Relaxed structures: amorphous SiO2/HfO2 with an oxide layer of 75% Pa and 25% Zr

Each slab has the added oxide between SiO2 below and HfO2 above. Learned potentials melted, quenched and relaxed it. DFT then relaxed only its middle, for up to 12 steps.

A slab (Hf24O115Pa6Si24Zr2), relaxed in r2SCAN:
171
Lattice="10.5 0 0 0 10.5 0 0 0 30" pbc="T T F"
O 6.931 1.698 5.305
O 6.355 4.455 5.535
O 7.755 9.486 5.529
O 8.863 3.273 5.654
O 6.727 7.056 5.804
Si 7.271 3.165 5.949
O 9.401 7.14 5.892
Si 6.895 0.259 6.107
O 0.881 2.665 6.142
O 5.298 10.439 6.109
O 4.234 6.1 6.219
Si 8.002 7.991 6.191
Si 5.842 5.8 6.35
O 1.516 6.285 6.358
O 3.029 1.208 6.727
O 3.01 3.944 6.749
Si 10.006 3.238 6.791
Si 2.876 5.554 6.943
Si 10.464 6.344 6.898
Si 2.219 2.569 7.061
O 10.113 4.796 7.237
Si 4.367 0.51 7.312
O 7.133 3.147 7.562
O 7.339 0.576 7.665
O 8.03 8.326 7.776
O 6.109 5.636 7.937
O 9.803 2.257 8.11
O 5.075 1.674 8.215
O 10.271 7.116 8.322
O 4.183 9.731 8.275
Si 6.678 1.872 8.432
O 2.779 5.827 8.543
O 1.797 2.549 8.641
Si 8.895 7.682 8.981
O 5.844 8.066 9.169
Si 6.261 6.515 9.281
Si 0.375 2.256 9.369
Si 4.564 8.943 9.619
O 7.855 6.566 9.669
Si 3.459 6.317 9.911
O 6.857 2.184 10.009
O 3.353 7.924 9.98
O 0.454 0.832 10.144
O 9.414 8.688 10.085
O 5.036 5.888 10.194
O 0.094 3.37 10.54
O 2.519 5.682 11.028
O 4.895 9.77 10.953
Si 6.421 2.382 11.568
Si 0.819 0.486 11.703
Si 9.36 8.701 11.684
O 2.383 0.239 11.945
O 7.94 9.396 12.011
O 4.981 1.83 12.068
O 6.495 3.945 12.055
Si 0.261 3.329 12.175
O 0.063 9.642 12.174
O 7.523 1.522 12.387
O 9.415 7.242 12.389
Si 2.62 5.219 12.543
Zr 4.213 0.084 12.634
O 0.275 1.754 12.59
O 1.706 3.901 12.684
O 9.633 4.221 12.934
O 4.144 4.911 12.939
Si 7.561 0.06 13.044
Si 5.693 4.675 13.284
O 2.091 6.445 13.47
O 6.508 6.06 13.643
O 6.167 10.058 13.711
Pa 8.799 5.935 13.933
O 8.739 0.173 14.153
O 4.091 8.873 14.39
O 3.41 0.964 14.497
O 5.7 3.737 14.608
O 8.003 7.909 14.777
O 0.979 9.436 14.898
Si 1.617 6.321 15.007
O 0.015 6.407 15.075
Pa 5.99 8.16 15.206
Hf 4.398 2.446 15.462
O 2.256 4.964 15.654
O 8.302 4.871 15.832
Pa 9.613 10.001 15.843
O 4.957 6.375 15.94
Pa 2.75 9.729 15.868
O 5.636 1.148 16.048
O 2.284 7.405 16.058
O 8.892 1.375 16.66
O 7.31 9.655 16.677
O 1.006 0.494 16.884
O 3.127 1.927 16.981
O 4.559 3.998 17.046
O 0.625 3.097 17.127
Pa 6.518 5.059 17.118
Hf 3.284 5.795 17.153
O 6.984 7.167 17.169
O 4.26 8.943 17.173
O 7.134 3.066 17.256
Hf 6.982 1.07 17.473
Si 1.591 1.888 17.505
Hf 9.213 3.356 17.518
O 9.852 8.744 17.518
Hf 7.569 8.555 18.465
O 2.611 4.4 18.552
O 8.457 5.015 18.591
O 4.776 6.418 18.672
O 2.092 6.932 18.742
O 5.398 1.32 18.823
O 2.122 9.463 18.877
O 1.993 1.813 19.093
O 9.088 2.352 19.149
Zr 4.088 2.965 19.095
O 7.949 10.441 19.064
Hf 0.435 8.283 19.155
Hf 3.85 8.322 19.208
O 5.813 4.104 19.336
O 8.963 7.574 19.482
O 5.854 8.942 19.55
O 0.091 4.49 20.285
O 0.066 9.866 20.283
Pa 1.936 5.306 20.41
Hf 9.018 5.796 20.391
Hf 1.952 0.386 20.503
Hf 9.085 0.932 20.479
Hf 5.332 5.605 20.526
Hf 5.479 0.302 20.564
O 3.728 9.674 20.724
O 3.752 4.234 20.805
O 3.863 1.643 20.912
O 0.35 6.959 20.901
O 7.144 6.408 20.96
O 3.718 6.913 20.956
O 7.179 1.415 21.106
O 0.371 1.667 21.139
O 1.992 0.425 22.67
O 5.495 0.425 22.67
O 8.991 0.419 22.667
O 1.987 5.674 22.668
O 5.493 5.676 22.665
O 8.996 5.669 22.666
O 8.992 2.945 22.862
O 1.993 2.95 22.859
O 5.492 2.951 22.856
O 1.993 8.2 22.86
O 5.492 8.202 22.857
O 8.994 8.196 22.859
Hf 3.741 7.086 23.149
Hf 7.242 7.083 23.147
Hf 0.243 1.831 23.151
Hf 3.742 1.835 23.151
Hf 7.241 1.832 23.152
Hf 0.242 7.08 23.152
Hf 1.992 4.418 24.25
Hf 5.493 4.419 24.247
Hf 8.993 4.417 24.25
Hf 1.993 9.667 24.252
Hf 5.493 9.668 24.25
Hf 8.992 9.665 24.25
O 0.24 0.457 24.622
O 3.743 0.459 24.622
O 7.243 0.459 24.626
O 0.24 5.707 24.627
O 3.741 5.71 24.618
O 7.242 5.71 24.618
O 0.244 3.266 24.677
O 3.743 3.269 24.677
O 7.239 3.269 24.677
O 0.243 8.516 24.678
O 3.744 8.518 24.678
O 7.241 8.517 24.674

A slab (Hf24O115Pa6Si24Zr2), relaxed in r2SCAN:
171
Lattice="10.5 0 0 0 10.5 0 0 0 30" pbc="T T F"
O 0.493 5.216 5.33
O 2.573 7.153 5.518
O 10.473 7.84 5.773
O 10.097 2.412 5.934
Si 1.056 6.641 5.956
O 5.292 7.533 6.038
O 3.752 9.564 6.07
O 7.954 8.522 6.184
Si 0.107 3.94 6.322
O 7.368 5.939 6.398
Si 3.743 7.962 6.37
O 5.491 1.182 6.537
Si 6.806 7.455 6.654
Si 9.496 8.738 6.726
O 10.063 10.273 6.66
O 2.925 1.389 6.809
Si 4.159 0.345 6.963
Si 9.605 1.288 7.042
O 1.523 3.655 7.027
O 8.011 1.134 7.07
O 6.892 3.44 7.191
O 9.396 4.462 7.26
Si 7.82 4.749 7.423
Si 6.64 1.864 7.468
O 1.114 6.364 7.548
Si 2.595 2.684 7.7
O 3.295 7.754 7.935
O 3.906 3.559 8.019
O 6.683 7.696 8.265
O 9.544 8.254 8.287
O 10.08 1.79 8.536
O 5.128 5.672 8.487
O 4.412 10.347 8.499
Si 2.109 6.927 8.68
O 7.615 5.301 8.942
O 6.284 1.548 9.033
O 2.072 2.208 9.136
Si 4.027 4.717 9.14
Si 6.416 6.373 9.15
O 2.723 5.625 9.435
O 0.756 10.259 9.424
Si 0.028 8.803 9.542
Si 0.728 1.383 9.582
O 1.268 7.784 9.726
Si 5.289 0.484 9.753
O 4.508 3.953 10.463
O 3.996 0.868 10.65
O 5.999 6.622 10.685
O 9.711 8.786 10.918
O 6.356 10.485 10.924
O 0.297 1.855 11.047
Si 4.412 3.686 12.041
O 7.706 7.766 12.113
Si 3.499 0.959 12.161
Si 6.259 7.127 12.196
O 8.606 2.452 12.422
Si 10.258 2.543 12.413
Si 9.075 8.533 12.365
O 3.351 2.525 12.461
O 5.907 3.127 12.475
O 2.163 0.173 12.567
O 0.294 4.055 12.589
O 5.19 8.263 12.632
O 3.81 5.01 12.734
Pa 7.05 0.918 12.774
O 4.673 0.289 13.092
O 8.699 9.966 13.093
O 6.133 5.963 13.318
O 8.699 5.476 13.472
O 9.903 7.77 13.516
O 0.314 1.644 13.651
Si 4.947 9.317 13.848
Si 1.467 0.592 13.999
Pa 7.273 4.226 14.065
O 1.923 6.89 14.139
Pa 0.212 5.385 14.266
O 6.343 9.844 14.513
O 6.983 1.872 14.572
Pa 3.72 5.752 14.697
O 3.783 8.727 14.734
O 0.833 9.784 14.693
O 9.321 3.483 14.899
O 1.937 4.478 14.909
O 2.631 1.1 15.018
O 5.147 4.113 15.049
Zr 9.337 8.934 15.268
Hf 1.97 8.335 15.708
O 8.069 7.576 16.033
O 8.606 0.036 16.16
O 5.149 6.674 16.154
O 7.344 4.74 16.365
O 0.162 8.037 16.415
Hf 6.712 0.406 16.454
O 9.989 5.32 16.528
O 4.958 1.661 16.638
O 2.578 6.512 16.604
O 0.981 2.2 16.698
Pa 9.637 3.143 16.927
Hf 5.662 3.556 16.931
O 5.864 9.213 17.018
Pa 2.808 1.375 17.126
O 2.695 9.646 17.089
O 7.448 2.333 17.171
Si 5.453 7.71 17.345
Hf 8.348 6.291 17.416
O 3.753 3.952 17.672
Hf 2.499 5.496 18.317
O 6.488 6.979 18.426
O 4.212 7.846 18.454
O 9.557 1.562 18.57
O 1.052 4.181 18.654
O 1.373 0.388 18.807
O 6.716 0.533 18.856
O 6.199 3.814 18.887
O 8.874 4.118 18.884
O 3.859 0.625 19.029
O 1.669 7.373 19.043
O 9.187 7.089 19.096
Hf 2.577 9.249 19.125
Zr 7.63 2.285 19.324
O 3.772 5.621 19.962
Hf 0.003 0.742 20.199
Hf 5.258 7.442 20.237
Hf 5.316 0.205 20.288
Hf 10.377 3.829 20.278
Hf 0.116 7.373 20.288
Hf 5.056 4.186 20.413
O 3.902 9.06 20.619
O 0.83 9.272 20.71
O 5.998 2.168 20.825
O 8.999 2.215 20.829
O 1.125 2.255 20.804
O 6.419 9.021 20.792
O 0.755 5.584 20.878
O 6.23 5.674 20.881
O 5.074 0.415 22.477
O 10.324 0.412 22.473
O 5.074 3.919 22.48
O 10.325 3.914 22.469
O 5.073 7.415 22.48
O 10.322 7.413 22.47
O 2.353 0.412 22.677
O 7.603 0.411 22.664
O 2.355 3.91 22.674
O 7.604 3.912 22.665
O 2.354 7.413 22.675
O 7.6 7.409 22.672
Hf 1.241 2.161 22.959
Hf 6.489 2.161 22.955
Hf 1.241 5.662 22.955
Hf 6.486 5.659 22.963
Hf 1.24 9.161 22.958
Hf 6.488 9.162 22.957
Hf 3.828 0.411 24.065
Hf 9.074 0.409 24.056
Hf 3.826 3.911 24.066
Hf 9.077 3.909 24.054
Hf 3.826 7.412 24.067
Hf 9.077 7.408 24.056
O 5.124 2.165 24.432
O 10.372 2.164 24.43
O 5.123 5.662 24.441
O 10.372 5.659 24.427
O 5.125 9.164 24.436
O 10.373 9.158 24.43
O 2.681 2.162 24.491
O 7.93 2.159 24.478
O 2.68 5.662 24.486
O 7.931 5.657 24.484
O 2.682 9.162 24.49
O 7.932 9.162 24.479

A slab (Hf24O115Pa6Si24Zr2), relaxed in r2SCAN:
171
Lattice="10.5 0 0 0 10.5 0 0 0 30" pbc="T T F"
O 1.396 0.926 5.423
O 4.021 1.155 5.464
O 2.792 8.955 5.469
O 6.609 2.054 5.618
O 0.823 3.657 5.728
Si 2.76 0.124 5.883
O 9.337 1.757 5.87
O 4.261 6.503 5.919
O 4.731 3.863 5.993
Si 0.438 2.083 6.113
Si 5.057 2.26 6.15
O 1.676 6.366 6.317
Si 2.963 7.455 6.3
O 9.622 5.495 6.529
Si 7.914 2.068 6.623
Si 0.707 5.04 6.666
Si 5.08 5.308 6.718
O 6.716 5.609 6.73
O 8.079 3.522 7.327
Si 8.201 5.135 7.299
O 2.84 0.066 7.502
O 0.707 1.94 7.695
O 7.493 1.018 7.814
O 5.08 1.998 7.763
O 3.342 8.028 7.777
O 5.368 9.921 8.077
O 1.086 4.467 8.179
O 4.499 5.243 8.247
Si 3.788 9.513 8.27
Si 6.01 0.874 8.492
O 8.447 5.785 8.756
Si 0.792 3.009 8.897
O 9.849 2.924 9.685
Si 5.171 5.312 9.73
O 3.558 9.507 9.887
O 6.143 1.314 10.039
O 1.878 2.605 10.039
O 6.463 4.355 9.975
O 10.497 6.42 10.071
Si 8.918 6.224 10.204
O 5.59 6.875 10.291
O 6.675 9.456 10.347
O 8.715 0.653 10.735
O 8.147 7.544 10.686
O 1.208 8.592 10.705
O 4.09 4.919 10.828
Si 7.111 0.385 10.962
Si 9.317 2.143 11.009
Si 6.638 7.99 10.995
Si 2.544 9.384 11.147
Si 0.825 7.127 11.249
O 8.553 5.157 11.347
Si 7.238 4.227 11.425
O 2.02 0.354 11.495
Si 1.722 1.919 11.505
O 2.149 6.323 11.614
O 7.978 2.803 11.654
O 0.14 2.109 12.011
Pa 4.088 6.278 12.444
O 6.723 0.471 12.528
O 10.337 7.176 12.548
O 6.116 8.16 12.518
O 3.175 8.632 12.472
O 2.76 2.493 12.591
O 6.212 4.678 12.589
O 0.074 4.696 13.653
O 3.16 5.014 13.824
Si 0.047 6.316 13.899
O 3.866 0.321 13.982
Si 3.408 1.891 13.984
Pa 6.152 9.878 14.208
O 5.169 6.395 14.294
O 4.718 2.717 14.382
O 1.532 6.742 14.437
O 0.531 9.676 14.377
O 7.871 3.331 14.726
O 8.325 9.232 14.663
Pa 2.517 9.036 14.822
Pa 5.973 4.369 14.864
O 2.103 1.983 14.983
Pa 0.317 3.121 14.993
O 9.449 6.611 15.023
O 4.653 8.669 15.111
Si 9.693 9.971 15.241
Si 2.688 5.599 15.319
O 9.549 1.094 15.397
O 6.642 0.743 15.643
O 1.61 4.54 15.983
O 4.104 4.965 16.144
O 3.001 7.049 16.128
O 6.815 6.1 16.203
Zr 8.275 7.584 16.3
Zr 7.894 2.176 16.362
Hf 5.013 7.077 16.477
O 9.715 3.487 16.673
O 6.534 8.628 16.726
O 9.789 9.198 16.669
O 2.612 9.662 16.669
O 6.378 3.464 16.8
O 8.555 7.645 18.283
O 4.535 7.998 18.298
O 8.128 2.537 18.423
O 1.165 2.748 18.395
O 4.582 2.814 18.506
Pa 2.888 4.043 18.492
O 4.842 5.412 18.508
O 1.151 8.031 18.532
O 1.079 0.04 18.642
O 4.646 0.028 18.588
O 8.159 5.071 18.638
O 1.069 5.27 18.582
O 8.087 10.351 18.56
Hf 6.282 9.331 18.698
Hf 9.9 3.923 18.791
Hf 6.41 3.96 18.837
Hf 9.964 9.205 18.823
Hf 2.797 9.302 18.754
Hf 8.216 6.555 20.046
O 6.471 7.795 20.003
Hf 8.121 1.268 20.072
Hf 1.137 1.425 20.068
Hf 4.605 1.415 20.078
Hf 1.154 6.694 20.069
Hf 4.67 6.696 20.07
O 9.868 2.527 20.243
O 2.857 2.581 20.24
O 6.393 2.522 20.267
O 2.947 7.826 20.266
O 2.958 5.287 20.398
O 9.892 7.802 20.363
O 2.887 0.04 20.488
O 6.378 0.005 20.508
O 9.841 0.005 20.51
O 9.911 5.249 20.497
O 6.401 5.287 20.53
O 1.145 1.16 22.177
O 4.654 1.16 22.179
O 8.144 1.161 22.18
O 1.149 6.412 22.177
O 4.653 6.409 22.178
O 8.147 6.411 22.178
O 1.149 3.88 22.366
O 4.651 3.879 22.368
O 8.153 3.881 22.37
O 1.145 9.132 22.38
O 4.648 9.131 22.377
O 8.143 9.13 22.379
Hf 2.901 4.994 22.655
Hf 6.401 4.997 22.655
Hf 9.9 4.995 22.656
Hf 2.896 10.242 22.661
Hf 6.396 10.247 22.666
Hf 9.893 10.244 22.663
Hf 1.147 2.408 23.76
Hf 4.649 2.408 23.762
Hf 8.149 2.409 23.764
Hf 1.145 7.654 23.766
Hf 4.647 7.655 23.766
Hf 8.143 7.655 23.767
O 2.897 1.109 24.133
O 6.397 1.112 24.143
O 9.894 1.109 24.136
O 2.896 6.355 24.133
O 6.398 6.357 24.137
O 9.897 6.357 24.135
O 2.898 3.55 24.18
O 6.399 3.555 24.181
O 9.901 3.553 24.186
O 2.897 8.798 24.189
O 6.394 8.802 24.195
O 9.893 8.799 24.191

A slab (Hf24O115Pa6Si24Zr2), relaxed in r2SCAN:
171
Lattice="10.5 0 0 0 10.5 0 0 0 30" pbc="T T F"
O 1.267 0.123 5.435
O 0.49 7.967 5.54
O 6.557 0.323 5.629
O 2.345 2.781 5.607
O 3.813 0.568 5.747
O 9.202 10.196 5.676
O 9.549 5.747 5.928
O 5.148 8.707 6.036
Si 0.176 9.542 6.007
Si 2.338 1.19 6.064
O 1.743 5.409 6.092
O 7.135 4.186 6.253
O 4.388 4.452 6.32
Si 0.481 6.482 6.325
O 7.004 6.656 6.349
Si 5.132 10.328 6.292
Si 2.765 4.144 6.462
Si 8.097 5.47 6.629
Si 7.849 10.387 6.56
Si 6.256 7.944 6.967
Si 5.749 4.013 7.144
O 7.51 8.94 7.231
O 1.971 1.234 7.648
O 0.181 9.492 7.621
O 5.652 2.505 7.698
O 7.8 0.941 7.822
O 5.297 0.058 7.918
O 0.517 6.892 7.899
O 2.685 3.723 8.032
O 8.501 5.274 8.204
O 5.387 7.601 8.298
Si 6.307 1.23 8.469
O 5.978 4.854 8.534
Si 0.326 8.301 8.69
Si 2.272 2.344 8.778
Si 7.32 5.185 9.353
O 0.842 2.555 9.509
O 9.468 8.332 9.548
O 3.475 1.972 9.778
Si 5.992 7.844 9.835
O 1.6 8.303 9.755
O 7.007 9.122 9.924
O 6.108 1.385 10.033
O 9.004 0.372 10.244
O 6.964 6.544 10.168
O 7.618 3.979 10.417
Si 8.532 9.349 10.398
Si 4.71 1.825 10.79
Zr 10.146 1.857 10.876
O 4.902 8.138 10.992
Si 1.785 7.798 11.293
O 5.186 3.243 11.452
O 1.172 0.946 11.687
O 2.589 6.407 11.664
O 4.371 0.648 11.824
Si 6.768 3.52 11.754
O 0.316 7.512 11.852
O 8.696 8.983 11.979
O 9.966 3.325 12.229
O 2.172 3.769 12.336
O 2.42 8.933 12.274
O 7.402 2.214 12.441
O 6.864 4.723 12.812
Si 2.309 5.328 12.838
Si 9.616 7.945 12.799
Pa 4.572 9.313 12.831
O 8.729 6.619 12.96
O 6.448 10.016 13.129
Si 0.706 3.686 13.152
O 9.626 0.652 13.379
O 0.795 5.292 13.524
Si 7.335 6.074 13.478
Pa 1.233 0.238 13.613
O 6.08 7.086 13.611
O 3.148 0.023 14.131
Pa 7.663 0.926 14.136
O 3.299 5.441 14.11
O 10.212 8.614 14.184
O 0.898 2.613 14.386
O 7.63 5.861 15.102
O 4.924 8.79 15.206
O 8.725 2.379 15.414
O 6.115 1.007 15.623
Hf 5.604 6.863 15.59
Si 3.482 5.196 15.723
O 7.915 9.609 15.719
O 0.693 0.355 15.787
O 5.071 4.96 15.85
O 10.096 4.68 16.028
O 3.491 6.817 16.233
Si 8.76 5.563 16.29
Pa 10.391 2.535 16.447
Pa 9.883 9.159 16.383
Hf 5.82 9.844 16.599
O 2.582 4.253 16.659
O 1.16 8.063 16.805
O 8.973 7.105 16.888
O 6.347 7.81 17.16
O 7.926 4.675 17.297
O 9.332 0.612 17.385
O 4.196 9.932 18.033
Pa 2.675 7.678 18.13
O 1.443 2.395 18.476
O 4.013 2.497 18.626
O 9.38 2.799 18.589
O 1.392 5.902 18.622
O 3.89 5.93 18.59
O 6.806 9.831 18.564
Hf 7.716 7.67 18.704
O 1.632 9.687 18.732
Hf 2.811 4.199 18.753
O 6.845 2.555 18.868
Hf 2.895 0.824 18.952
Zr 8.12 0.965 18.966
O 6.577 5.961 18.964
O 9.347 8.978 18.958
Hf 7.993 4.371 19.23
O 9.022 6.296 19.446
O 4.184 7.971 20.02
Hf 0.193 2.554 20.197
Hf 5.367 2.56 20.237
Hf 5.146 6.078 20.24
Hf 0.282 9.618 20.207
Hf 5.454 9.597 20.174
Hf 0.249 5.887 20.262
O 4.217 0.716 20.444
O 9.543 0.827 20.377
O 4.182 4.268 20.38
O 1.564 4.186 20.57
O 9.537 4.189 20.623
O 1.143 7.768 20.624
O 6.779 7.966 20.603
O 6.757 0.759 20.72
O 1.562 0.853 20.659
O 6.66 4.234 20.789
O 0.325 2.536 22.347
O 5.569 6.036 22.338
O 5.572 9.532 22.346
O 5.571 2.542 22.353
O 0.317 6.04 22.351
O 0.318 9.531 22.353
O 2.849 2.534 22.546
O 8.098 2.538 22.541
O 2.843 6.036 22.54
O 2.846 9.534 22.541
O 8.096 6.039 22.55
O 8.097 9.54 22.554
Hf 1.734 0.784 22.832
Hf 6.985 0.788 22.837
Hf 1.733 4.285 22.83
Hf 6.982 4.289 22.831
Hf 1.728 7.785 22.835
Hf 6.984 7.787 22.831
Hf 4.317 2.536 23.936
Hf 9.569 2.538 23.93
Hf 4.319 6.035 23.923
Hf 9.567 6.037 23.938
Hf 4.317 9.533 23.928
Hf 9.569 9.537 23.94
O 0.362 0.787 24.303
O 5.611 0.785 24.304
O 0.362 4.289 24.303
O 5.612 4.292 24.303
O 0.361 7.788 24.313
O 5.61 7.782 24.299
O 3.171 0.783 24.359
O 8.422 0.794 24.365
O 3.171 4.287 24.356
O 8.42 4.286 24.36
O 3.17 7.785 24.355
O 8.419 7.788 24.365

A slab (Hf24O115Pa6Si24Zr2), relaxed in r2SCAN:
171
Lattice="10.5 0 0 0 10.5 0 0 0 30" pbc="T T F"
O 7.506 3.908 5.374
O 5.923 6.235 5.563
O 10.264 2.8 5.651
Si 6.281 4.722 6.135
Si 8.931 3.667 6.16
O 4.933 3.802 6.207
O 3.517 6.931 6.192
O 5.306 8.948 6.205
O 1.143 0.468 6.281
O 2.437 2.69 6.287
Si 5.055 7.336 6.429
O 4.754 1.205 6.499
O 9.44 5.187 6.47
Si 0.943 2.064 6.566
O 1.452 8.335 6.687
Si 3.985 2.627 6.836
O 1.377 5.684 7.012
Si 2.263 7.018 7.196
Si 4.836 10.209 7.164
Si 1.723 9.815 7.266
O 8.547 2.899 7.543
O 6.855 5.044 7.624
O 3.308 9.922 7.591
Si 10.419 5.594 7.691
O 5.298 7.05 8.016
O 0.447 2.175 8.136
O 3.798 2.827 8.44
O 10.167 6.987 8.467
O 5.816 10.239 8.47
Si 6.586 6.3 8.608
Si 9.658 3 8.721
O 7.691 7.498 8.674
O 1.031 9.946 8.688
O 2.628 7.058 8.776
O 10.247 4.505 8.873
Si 9.081 7.562 9.512
Si 5.952 0.426 9.916
O 7.532 0.62 10.026
Si 3.975 2.769 10.065
O 6.465 5.736 10.119
O 9.618 8.974 10.055
O 5.298 1.863 10.188
O 9.297 2.399 10.152
Si 0.652 9.525 10.177
Si 2.668 7.219 10.379
O 2.701 2.037 10.744
O 8.82 6.587 10.797
O 4.159 7.686 10.772
O 1.572 8.337 10.783
O 4.185 4.173 10.865
O 0.82 0.314 11.101
Si 8.372 1.399 11.126
O 5.389 9.968 11.051
O 2.347 5.879 11.256
Si 7.283 6.368 11.392
Si 5.161 8.536 11.716
Si 1.567 1.581 11.797
O 6.583 7.754 11.81
O 8.94 0.244 12.095
O 7.778 2.551 12.061
O 0.468 2.729 12.128
Si 3.404 4.939 12.111
Pa 9.29 4.04 12.435
O 7.537 5.343 12.583
O 2.128 1.033 13.231
O 3.019 3.805 13.199
O 4.532 8.804 13.159
O 4.089 5.953 13.252
O 10.471 5.588 13.353
O 9.292 8.376 13.413
Si 9.116 9.984 13.496
O 10.427 0.033 14.27
O 8.855 3.542 14.315
Zr 3.578 7.702 14.466
O 7.859 10.323 14.489
Si 1.219 0.977 14.569
O 1.604 7.731 14.569
Pa 10.162 6.976 14.787
Zr 3.935 4.346 14.966
O 0.751 2.35 15.249
O 5.9 4.09 15.371
O 3.906 2.299 15.584
O 1.955 0.278 15.865
Hf 7.724 3.721 15.906
O 4.277 6.45 15.88
O 8.392 5.721 15.957
O 3.988 9.069 16.048
O 2.276 4.687 16.126
O 9.356 8.277 16.332
O 8.881 1.914 16.43
Pa 8.018 0.003 16.558
Pa 3.845 0.788 16.842
O 6.265 1.397 16.803
O 6.72 8.485 16.757
O 0.619 6.524 17.072
Hf 0.425 1.934 17.176
Si 1.306 5.057 17.346
Hf 4.492 7.748 17.491
O 10.209 10.452 17.473
Pa 7.829 7.021 17.597
O 0.105 3.97 17.655
O 2.366 2.322 17.766
O 7.735 3.644 17.989
Pa 0.664 8.648 18.192
O 5.814 6.336 18.271
O 2.698 7.57 18.449
O 7.774 0.444 18.647
O 5.116 9.353 18.582
O 2.1 10.174 18.592
Hf 6.527 2.19 18.741
O 4.553 1.583 18.816
O 2.225 5.038 18.753
O 8.988 5.776 18.852
O 9.187 8.332 19.004
Hf 3.444 3.348 19.233
O 10.185 1.999 19.302
O 5.443 3.872 19.302
Hf 9.212 3.796 19.554
O 0.707 7.43 20.203
Hf 8.947 0.645 20.338
O 7.875 2.367 20.345
Hf 5.775 5.668 20.288
Hf 2.509 6.47 20.27
O 7.092 7.393 20.262
O 4.375 7.3 20.44
Hf 5.621 8.983 20.408
Hf 2.198 0.495 20.451
O 2.477 2.381 20.523
Hf 9.209 6.745 20.577
O 3.755 4.869 20.835
O 10.429 4.897 20.803
O 0.314 10.235 20.829
O 7.597 4.944 20.874
O 3.847 9.975 20.959
O 7.33 9.994 20.967
O 2.099 6.091 22.541
O 5.597 6.095 22.541
O 9.103 6.091 22.545
O 2.1 0.843 22.557
O 5.601 0.847 22.557
O 9.101 0.842 22.559
O 2.1 3.561 22.742
O 5.602 3.566 22.744
O 9.104 3.561 22.74
O 2.099 8.816 22.749
O 9.1 8.816 22.748
O 5.602 8.82 22.752
Hf 0.352 4.678 23.023
Hf 3.85 4.677 23.023
Hf 7.354 4.678 23.021
Hf 0.35 9.93 23.04
Hf 3.85 9.93 23.04
Hf 7.352 9.931 23.042
Hf 2.101 2.093 24.14
Hf 5.602 2.095 24.139
Hf 9.103 2.095 24.139
Hf 2.099 7.337 24.131
Hf 5.6 7.338 24.131
Hf 9.1 7.339 24.132
O 0.354 0.796 24.516
O 3.852 0.796 24.515
O 7.352 0.798 24.516
O 0.354 6.042 24.5
O 3.849 6.04 24.498
O 7.349 6.043 24.494
O 0.351 3.24 24.558
O 3.85 3.239 24.556
O 7.354 3.24 24.554
O 0.348 8.483 24.562
O 3.849 8.482 24.56
O 7.351 8.483 24.563
